Relaxed surfaces of Zr2Rh (I4/mmm)

Miller indices refer to the conventional cell with roughly a = 3.3 Å, c = 10.7 Å. A slab's termination, or an adsorbate's site, needn't be the most stable one. Unless it was free, the lattice is the bulk crystal's, which may come from another functional.

A (110) slab (4 Rh and 8 Zr atoms), relaxed in r2SCAN:
12
Lattice="4.6697 0 0 -2.3349 5.2989 0 0 0 22.0046" pbc="T T F"
Zr 2.335 1.538 7.561
Zr 0 3.761 7.561
Rh 0 0 7.658
Rh 2.335 0 9.784
Zr 0 1.651 9.814
Zr 2.335 3.648 9.814
Rh 0 0 12.221
Zr 2.335 1.651 12.191
Zr 0 3.648 12.191
Rh 2.335 0 14.347
Zr 0 1.538 14.443
Zr 2.335 3.761 14.443

A (110) slab with H added as an adsorbate (1 H, 12 Rh and 24 Zr atoms), relaxed in r2SCAN with the first 18 atoms held:
37
Lattice="-7.0046 5.2989 0 -7.0046 -5.2989 0 0 0 22.0046" pbc="T T F"
Zr -11.674 -1.538 6.311
Zr -7.005 -1.538 6.311
Zr -2.335 -1.538 6.311
Zr -11.674 1.538 6.311
Zr -7.005 1.538 6.311
Zr -2.335 1.538 6.311
Rh -9.339 0 6.408
Rh -4.67 0 6.408
Rh 0 0 6.408
Rh -11.674 0 8.534
Rh -7.005 0 8.534
Rh -2.335 0 8.534
Zr -7.005 -3.648 8.564
Zr -9.339 -1.651 8.564
Zr -4.67 -1.651 8.564
Zr -9.339 1.651 8.564
Zr -4.67 1.651 8.564
Zr -7.005 3.648 8.564
Zr -7.009 -1.651 10.941
Zr -2.337 -1.655 10.928
Zr -7 1.658 10.928
Zr -2.329 1.654 10.942
Rh -7.009 -5.294 10.955
Zr -11.653 -1.638 10.951
Rh -9.335 0 10.955
Rh -4.671 0 10.959
Zr -11.694 1.641 10.952
Rh -2.364 -0.019 13.048
Rh -11.673 0.003 13.104
Rh -6.975 0.026 13.05
Zr -4.662 -1.542 13.185
Zr -9.339 1.509 13.171
Zr -4.677 1.547 13.186
Zr -7.004 3.796 13.169
Zr -7.049 -3.705 13.298
Zr -9.297 -1.588 13.297
H -8.173 -2.646 14.605

A (110) slab with H added as an adsorbate (1 H, 12 Rh and 24 Zr atoms), relaxed in r2SCAN with the first 18 atoms held:
37
Lattice="-7.0046 5.2989 0 -7.0046 -5.2989 0 0 0 22.0046" pbc="T T F"
Zr -11.674 -1.538 6.311
Zr -7.005 -1.538 6.311
Zr -2.335 -1.538 6.311
Zr -11.674 1.538 6.311
Zr -7.005 1.538 6.311
Zr -2.335 1.538 6.311
Rh -9.339 0 6.408
Rh -4.67 0 6.408
Rh 0 0 6.408
Rh -11.674 0 8.534
Rh -7.005 0 8.534
Rh -2.335 0 8.534
Zr -7.005 -3.648 8.564
Zr -9.339 -1.651 8.564
Zr -4.67 -1.651 8.564
Zr -9.339 1.651 8.564
Zr -4.67 1.651 8.564
Zr -7.005 3.648 8.564
Zr -11.674 -1.663 10.944
Zr -6.99 -1.653 10.945
Zr -2.349 -1.653 10.945
Zr -11.674 1.633 10.891
Zr -7.019 1.645 10.947
Zr -2.321 1.645 10.947
Rh -7.004 -5.289 10.98
Rh -9.34 0.01 10.98
Rh -4.67 0.026 10.986
Rh -11.674 -0.01 13.096
Rh -7.006 0.021 13.097
Rh -2.333 0.021 13.097
Zr -6.937 -3.758 13.219
Zr -9.298 -1.548 13.191
Zr -4.67 -1.546 13.214
Zr -9.407 1.541 13.219
Zr -4.67 1.549 13.196
Zr -7.046 3.751 13.191
H -11.674 1.737 14.056

A (110) slab with H added as an adsorbate (1 H, 12 Rh and 24 Zr atoms), relaxed in r2SCAN with the first 18 atoms held:
37
Lattice="-7.0046 5.2989 0 -7.0046 -5.2989 0 0 0 22.0046" pbc="T T F"
Zr -11.674 -1.538 6.311
Zr -7.005 -1.538 6.311
Zr -2.335 -1.538 6.311
Zr -11.674 1.538 6.311
Zr -7.005 1.538 6.311
Zr -2.335 1.538 6.311
Rh -9.339 0 6.408
Rh -4.67 0 6.408
Rh 0 0 6.408
Rh -11.674 0 8.534
Rh -7.005 0 8.534
Rh -2.335 0 8.534
Zr -7.005 -3.648 8.564
Zr -9.339 -1.651 8.564
Zr -4.67 -1.651 8.564
Zr -9.339 1.651 8.564
Zr -4.67 1.651 8.564
Zr -7.005 3.648 8.564
Zr -11.674 -1.696 10.923
Zr -7.018 -1.644 10.941
Zr -2.321 -1.644 10.941
Zr -7.018 1.644 10.941
Zr -2.321 1.644 10.941
Zr -11.674 1.696 10.923
Rh -13.937 0 11.002
Rh -9.411 0 11.002
Rh -4.67 0 10.973
Rh -7.021 0 13.102
Rh -2.318 0 13.102
Zr -7.007 -3.751 13.205
Zr -9.337 -1.548 13.205
Zr -4.67 -1.527 13.189
Rh -11.674 0 13.15
Zr -9.337 1.548 13.205
Zr -4.67 1.527 13.189
Zr -7.007 3.751 13.205
H -11.674 0 14.768
